Relaxed structures: C2/m Ta2Te3(20-1) on Fm-3m KBr(100)

4 cells of Ta2Te3(20-1) on 7 of KBr(100), with [1-12] along [01-3]; the film is strained by +4.6% and −0.9% in the plane and −1.9% along its normal. The learned potential PET-MAD placed the film on the substrate, for up to three pairs of terminations. DFT then relaxed up to 6 Å on each side of the interface, with the rest of the substrate held and the rest of the film rigid, and the same atoms of each slab alone.

The interface (42 Br, 42 K, 32 Ta and 48 Te atoms), relaxed in r2SCAN+rVV10:
164
Lattice="4.6282 9.2563 0 -13.8845 4.6282 0 0 0 44.8" pbc="T T F"
K -6.941 2.314 6.729
K -2.313 2.314 6.729
Br -9.256 4.626 6.712
Br -4.628 4.626 6.712
Br 0 4.626 6.712
K -11.57 6.942 6.729
K -6.941 6.942 6.729
K -2.313 6.942 6.729
K 2.315 6.942 6.729
Br -9.256 9.254 6.712
Br -4.628 9.254 6.712
Br 0 9.254 6.712
Br 4.628 9.254 6.712
K -6.941 11.57 6.729
Br -2.319 2.313 9.993
K -13.873 4.636 9.983
K -9.245 4.636 9.983
K -4.617 4.636 9.983
K 0.012 4.636 9.983
Br -11.575 6.941 9.993
Br -6.947 6.941 9.993
Br -2.319 6.941 9.993
Br 2.309 6.941 9.993
K -9.245 9.264 9.983
K -4.617 9.264 9.983
K 0.012 9.264 9.983
Br -6.947 11.569 9.993
Br -2.319 11.569 9.993
Br 0 0 13.264
K -6.942 2.314 13.264
K -2.314 2.314 13.264
Br -9.256 4.628 13.264
Br -4.628 4.628 13.264
Br 0 4.628 13.264
K -11.57 6.942 13.264
K -6.942 6.942 13.264
K -2.314 6.942 13.264
K 2.314 6.942 13.264
Br -9.256 9.256 13.264
Br -4.628 9.256 13.264
Br 0 9.256 13.264
K -6.942 11.57 13.264
K 0 0 16.536
Br -6.942 2.314 16.536
Br -2.314 2.314 16.536
K -9.256 4.628 16.536
K -4.628 4.628 16.536
K 0 4.628 16.536
Br -11.57 6.942 16.536
Br -6.942 6.942 16.536
Br -2.314 6.942 16.536
Br 2.314 6.942 16.536
K -9.256 9.256 16.536
K -4.628 9.256 16.536
K 0 9.256 16.536
Br -6.942 11.57 16.536
K 2.3 6.946 19.734
Br -0.014 0.018 19.81
K -6.948 2.334 19.848
Br -9.253 4.637 19.841
Br -0.001 4.614 19.831
K -11.572 6.943 19.831
K -6.936 6.938 19.802
K -2.311 6.929 19.768
Br -9.249 9.258 19.77
Br -4.628 9.272 19.77
Br -0.018 9.278 19.792
K -6.953 11.597 19.791
K -2.322 2.325 19.857
Br -4.634 4.624 19.854
Br 2.303 6.968 22.887
Br -2.295 6.905 22.966
K -9.249 9.248 22.974
K -4.651 9.283 22.959
K -0.025 9.264 23.02
Br -6.954 11.65 23.034
K -0.02 0.022 23.069
K 0.008 4.619 23.134
K -9.248 4.673 23.13
Br -11.566 6.94 23.123
Br -6.937 6.964 23.059
Br -6.956 2.319 23.208
Br -2.347 2.31 23.2
K -4.634 4.649 23.169
Te 0.361 7.308 26.143
Te -10.038 10.785 26.149
Te -3.13 8.482 26.157
Te -6.593 9.611 26.164
Te 1.141 3.542 26.846
Te -2.297 4.788 26.833
Te -9.233 7.1 26.837
Te -1.543 0.888 26.895
Te -5.021 2.041 26.877
Te -8.499 3.197 26.887
Te -11.967 4.353 26.879
Te -5.794 5.846 26.855
Ta 2.387 7.578 28.055
Ta -1.111 8.758 28.059
Ta -4.579 9.906 28.091
Ta -8.034 11.065 28.09
Ta -0.037 5.738 28.387
Ta -3.631 6.945 28.397
Ta -6.962 8.049 28.407
Ta -10.572 9.252 28.396
Ta -1.006 2.944 28.698
Ta -4.325 4.048 28.695
Ta -7.954 5.256 28.699
Ta -11.273 6.362 28.693
Ta 1.223 10.358 28.981
Ta -2.242 11.506 28.969
Ta -5.725 12.671 28.983
Ta -9.182 13.809 28.984
Te 0.526 7.822 30.133
Te 1.268 3.894 30.239
Te -2.17 5.139 30.234
Te -5.673 6.199 30.245
Te -9.117 7.447 30.237
Te -2.936 8.985 30.159
Te -6.421 10.133 30.174
Te -9.889 11.294 30.159
Te -1.394 1.346 30.915
Te -4.865 2.503 30.915
Te -8.336 3.66 30.915
Te -11.807 4.817 30.915
Te 1.962 6.361 33.306
Te -1.509 7.518 33.306
Te -4.98 8.675 33.306
Te -8.451 9.832 33.306
Te -0.711 3.741 33.996
Te -4.183 4.898 33.996
Te -7.654 6.055 33.996
Te -11.125 7.212 33.996
Te 1.228 10.292 34.097
Te -2.243 11.449 34.097
Te -5.714 12.606 34.097
Te -9.185 13.763 34.097
Ta 0.516 7.801 35.234
Ta -2.955 8.959 35.234
Ta -6.426 10.116 35.234
Ta -9.897 11.273 35.234
Ta 1.53 4.754 35.512
Ta -1.942 5.911 35.512
Ta -5.413 7.068 35.512
Ta -8.884 8.225 35.512
Ta 0.656 1.961 35.863
Ta -2.815 3.118 35.863
Ta -6.286 4.275 35.863
Ta -9.757 5.432 35.863
Ta 2.835 9.323 36.194
Ta -0.636 10.48 36.194
Ta -4.107 11.637 36.194
Ta -7.578 12.795 36.194
Te 2.122 6.819 37.335
Te -1.349 7.976 37.335
Te -4.82 9.133 37.335
Te -8.291 10.29 37.335
Te -0.573 4.128 37.378
Te -4.044 5.285 37.378
Te -7.516 6.442 37.378
Te -10.987 7.6 37.378
Te -3.226 1.548 38.106
Te -6.697 2.705 38.106
Te -10.168 3.862 38.106
Te -13.639 5.019 38.106

The strained slab of C2/m Ta2Te3(20-1) alone (32 Ta and 48 Te atoms), relaxed in r2SCAN+rVV10:
80
Lattice="4.6282 9.2563 0 -13.8845 4.6282 0 0 0 25.6" pbc="T T F"
Te 0.382 7.294 6.817
Te -3.093 8.448 6.814
Te -6.561 9.608 6.817
Te -10.035 10.762 6.814
Te 1.171 3.536 7.54
Te -2.277 4.758 7.533
Te -5.772 5.85 7.54
Te -9.219 7.072 7.533
Te -1.527 0.879 7.591
Te -5.002 2.033 7.586
Te -8.47 3.193 7.591
Te -11.944 4.347 7.586
Ta 2.401 7.566 8.746
Ta -1.078 8.732 8.747
Ta -4.541 9.88 8.746
Ta -8.02 11.046 8.747
Ta -0.025 5.74 9.074
Ta -3.589 6.927 9.077
Ta -6.967 8.054 9.073
Ta -10.531 9.242 9.077
Ta -0.96 2.928 9.397
Ta -4.325 4.05 9.393
Ta -7.902 5.242 9.397
Ta -11.268 6.364 9.393
Ta 1.244 10.345 9.678
Ta -2.225 11.491 9.676
Ta -5.699 12.659 9.678
Ta -9.167 13.805 9.676
Te 0.552 7.812 10.831
Te -2.916 8.971 10.837
Te -6.391 10.126 10.831
Te -9.858 11.285 10.837
Te 1.298 3.901 10.929
Te -2.15 5.118 10.925
Te -5.645 6.215 10.929
Te -9.093 7.432 10.925
Te -1.372 1.336 11.609
Te -4.843 2.493 11.609
Te -8.314 3.65 11.609
Te -11.785 4.807 11.609
Te 1.984 6.351 14.001
Te -1.487 7.508 14.001
Te -4.958 8.665 14.001
Te -8.429 9.822 14.001
Te -0.69 3.731 14.69
Te -4.161 4.888 14.69
Te -7.632 6.045 14.69
Te -11.103 7.202 14.69
Te 1.25 10.282 14.792
Te -2.221 11.438 14.792
Te -5.692 12.596 14.792
Te -9.164 13.753 14.792
Ta 0.538 7.791 15.929
Ta -2.933 8.948 15.929
Ta -6.405 10.105 15.929
Ta -9.876 11.262 15.929
Ta 1.551 4.744 16.207
Ta -1.92 5.901 16.207
Ta -5.391 7.058 16.207
Ta -8.862 8.215 16.207
Ta 0.678 1.951 16.558
Ta -2.793 3.108 16.558
Ta -6.264 4.265 16.558
Ta -9.736 5.422 16.558
Ta 2.857 9.313 16.889
Ta -0.614 10.47 16.889
Ta -4.085 11.627 16.889
Ta -7.556 12.785 16.889
Te 2.144 6.809 18.03
Te -1.327 7.966 18.03
Te -4.798 9.123 18.03
Te -8.269 10.28 18.03
Te -0.552 4.118 18.073
Te -4.023 5.275 18.073
Te -7.494 6.432 18.073
Te -10.965 7.59 18.073
Te -3.204 1.538 18.801
Te -6.675 2.695 18.801
Te -10.146 3.852 18.801
Te -13.618 5.009 18.801
